Relaxed structures: Fm-3m Al(100) on Fdd2 Y3Ge5(001)

6 cells of Al(100) on 1 of Y3Ge5(001), with [01-1] along [100]; the film is strained by +2.6% and +2.1% in the plane and −2.3% along its normal. The learned potential PET-MAD placed the film on the substrate, for up to three pairs of terminations. DFT then relaxed up to 6 Å on each side of the interface, with the rest of the substrate held and the rest of the film rigid, and the same atoms of each slab alone.

The interface (Al36Ge20Y12), relaxed in r2SCAN+rVV10:
68
Lattice="5.7444 0 0 -2.8722 8.6555 0 0 0 38.4" pbc="T T F"
Ge 1.438 1.596 7.163
Ge 1.439 7.066 7.162
Y 4.266 1.355 8.185
Y -1.39 7.3 8.198
Y 1.438 4.33 8.401
Ge -1.435 4.328 9.062
Ge 1.263 1.289 9.592
Ge 1.608 7.368 9.593
Ge 2.96 2.829 10.646
Ge -0.089 5.826 10.645
Y -0.036 2.88 11.727
Y 2.907 5.777 11.724
Y 2.872 0.001 11.812
Ge 0 0 12.618
Ge 2.526 3.21 13.127
Ge 0.346 5.446 13.127
Ge 4.303 1.514 14.072
Ge -1.431 7.142 14.072
Y 1.376 1.39 15.155
Y -1.437 4.328 15.235
Y 1.496 7.265 15.155
Ge 1.435 4.327 15.708
Ge 4.019 1.194 16.573
Ge -1.147 7.461 16.574
Ge 0.09 2.889 17.366
Ge 2.781 5.766 17.366
Y 5.744 0 18.71
Y 2.859 2.928 18.682
Y 0.012 5.727 18.682
Ge 2.871 -0.001 19.542
Ge -0.024 2.881 19.837
Ge 2.895 5.772 19.837
Al 1.475 1.401 21.41
Al 4.257 1.398 21.429
Al -1.386 7.255 21.429
Al 1.396 7.252 21.41
Al 1.436 4.326 21.478
Al 4.308 4.326 21.5
Al 2.868 2.864 23.35
Al 0.004 5.787 23.35
Al 2.872 8.653 23.332
Al 0.004 2.851 23.383
Al 2.868 5.801 23.382
Al 0 8.653 23.424
Al -1.436 4.325 25.347
Al 1.436 4.325 25.346
Al 1.435 1.435 25.362
Al 4.309 1.44 25.369
Al -1.437 7.211 25.369
Al 1.438 7.216 25.362
Al 0 2.883 27.309
Al 2.872 2.883 27.309
Al 0 5.768 27.309
Al 2.872 5.768 27.309
Al -2.872 8.653 27.309
Al 0 8.653 27.309
Al 1.436 1.44 29.284
Al 4.308 1.44 29.284
Al 1.436 4.325 29.284
Al 4.308 4.325 29.284
Al -1.437 7.21 29.284
Al 1.435 7.21 29.284
Al -0.002 2.88 31.276
Al 2.87 2.88 31.276
Al -0.002 5.765 31.276
Al 2.87 5.765 31.276
Al -0.002 8.65 31.276
Al 2.87 8.65 31.276

The strained slab of Fm-3m Al(100) alone (Al36), relaxed in r2SCAN+rVV10:
36
Lattice="5.7444 0 0 -2.8722 8.6555 0 0 0 23.04" pbc="T T F"
Al 1.438 1.44 6.599
Al 4.311 1.44 6.599
Al -1.434 4.325 6.599
Al 1.438 4.325 6.599
Al -1.434 7.21 6.599
Al 1.439 7.21 6.599
Al 0.003 2.883 8.54
Al 2.875 2.883 8.54
Al 0.003 5.768 8.54
Al 2.875 5.768 8.54
Al -2.87 8.653 8.54
Al 0.003 8.653 8.54
Al 1.439 1.441 10.549
Al 4.312 1.441 10.549
Al -1.433 4.326 10.549
Al 1.439 4.326 10.549
Al -1.433 7.211 10.549
Al 1.439 7.211 10.549
Al 0.003 2.884 12.511
Al 2.876 2.884 12.511
Al 0.003 5.769 12.511
Al 2.876 5.769 12.511
Al -2.869 8.654 12.511
Al 0.003 8.654 12.511
Al 1.439 1.441 14.485
Al 4.311 1.441 14.485
Al -1.433 4.326 14.485
Al 1.439 4.326 14.485
Al -1.434 7.211 14.485
Al 1.439 7.211 14.485
Al 0.001 2.881 16.478
Al 2.874 2.881 16.478
Al 0.001 5.766 16.478
Al 2.873 5.766 16.478
Al -2.871 8.652 16.478
Al 0.001 8.652 16.478
